Relaxed point defects in ZnBe3Te4 (P3m1)

Each is one defect in a periodic cell, named by the atoms that it adds and removes. Nearby atoms may have rearranged, and its site needn't be the most stable one. Unless it was free, the lattice is the bulk crystal's, which may come from another functional.

One Zn vacancy (Be42Te56Zn13), relaxed in r2SCAN+rVV10:
111
Lattice="-2.025 -10.5222 0 -6.075 17.5371 0 4.05 0 -26.8437" pbc="T T T"
Te 2.025 -8.182 -24.512
Te 0.05 -4.693 -24.254
Te 2.013 -1.121 -24.255
Te 0.025 2.332 -24.251
Te -2.032 5.878 -24.251
Te -0.032 9.321 -24.253
Te -2.04 12.841 -24.252
Zn 2.042 -5.994 -23.195
Zn 0.003 -2.337 -23.209
Zn -2.014 1.157 -23.22
Zn 2.152 1.257 -23.201
Zn 0.01 4.693 -23.224
Zn -2.157 8.26 -23.198
Zn -2.038 15.204 -23.225
Te 0 -2.339 -20.594
Te -2.022 1.167 -20.6
Te 2.034 1.176 -20.588
Te -4.053 4.675 -20.603
Te -0.001 4.68 -20.602
Te -2.035 8.189 -20.586
Te -4.049 11.68 -20.585
Be 0.001 -4.679 -19.797
Be -2.029 -1.169 -19.796
Be 2.026 -1.165 -19.797
Be 0.003 2.341 -19.799
Be -2.029 5.848 -19.8
Be -4.051 9.353 -19.766
Be -2.026 12.857 -19.799
Te 0 -4.677 -17.336
Te -2.026 -1.169 -17.336
Te 2.025 -1.168 -17.337
Te 0 2.339 -17.337
Te -2.026 5.846 -17.338
Te -4.051 9.353 -17.317
Te -2.025 12.861 -17.338
Be 0 -2.339 -16.525
Be -2.025 1.169 -16.524
Be 2.023 1.168 -16.518
Be -4.05 4.676 -16.525
Be -0.001 4.676 -16.524
Be -2.024 8.182 -16.519
Be -4.05 11.693 -16.519
Te -0.002 -9.354 -14.064
Te 0 -2.338 -14.069
Te -2.026 1.169 -14.068
Te -4.05 4.677 -14.069
Te 0 4.676 -14.068
Te -2.024 8.183 -14.065
Te -4.05 11.693 -14.065
Be 0 -4.675 -13.255
Be -2.025 -1.169 -13.255
Be -4.05 2.34 -13.255
Be -0.001 2.339 -13.255
Be -2.026 5.846 -13.255
Be -4.05 9.354 -13.255
Be -4.051 16.367 -13.255
Te 0 -4.675 -10.8
Te -2.025 -1.17 -10.8
Te -4.051 2.34 -10.8
Te -0.001 2.339 -10.8
Te -2.027 5.846 -10.8
Te -4.049 9.354 -10.8
Te -4.05 16.366 -10.8
Be -2.025 -5.843 -9.991
Be 0 -2.339 -9.984
Be -2.028 1.167 -9.991
Be -4.05 4.677 -9.985
Be -6.073 8.182 -9.992
Be -2.025 8.183 -9.985
Be -4.05 11.691 -9.987
Te -2.025 -5.843 -7.539
Te -0.001 -2.34 -7.527
Te -2.03 1.166 -7.54
Te -4.052 4.678 -7.528
Te -6.073 8.181 -7.54
Te -2.026 8.181 -7.528
Te -4.049 11.69 -7.53
Be 0 -4.68 -6.716
Be -2.027 -1.168 -6.716
Be -4.05 2.341 -6.718
Be -0.002 2.338 -6.747
Be -6.079 5.848 -6.713
Be -2.023 5.842 -6.714
Be -4.053 9.352 -6.718
Te -2.03 -8.187 -4.315
Te -2.029 -1.162 -4.259
Te -4.047 2.345 -4.261
Te -2.016 5.84 -4.255
Te -6.083 5.854 -4.253
Te -4.056 9.348 -4.261
Te -6.074 12.852 -4.257
Be -4.05 -2.341 -3.464
Be -0.008 -2.344 -3.459
Be -4.055 4.688 -3.459
Be -4.037 11.688 -3.463
Be -2.016 -5.866 -3.429
Be -2.027 1.176 -3.428
Be -6.088 8.196 -3.427
Te -1.996 -6.127 -1.012
Te -4.056 -2.357 -1.017
Te -1.823 1.309 -1.018
Te -4.08 4.728 -1.015
Te -6.318 8.32 -1.012
Te -3.993 11.668 -1.02
Te -6.124 15.159 -1.015
Zn -3.947 -4.757 -0.021
Zn -2.05 -1.05 -0.022
Zn -3.955 2.333 -0.012
Zn -6.142 5.939 -0.012
Zn -4.152 9.275 -0.021
Zn -6.119 12.763 -0.014
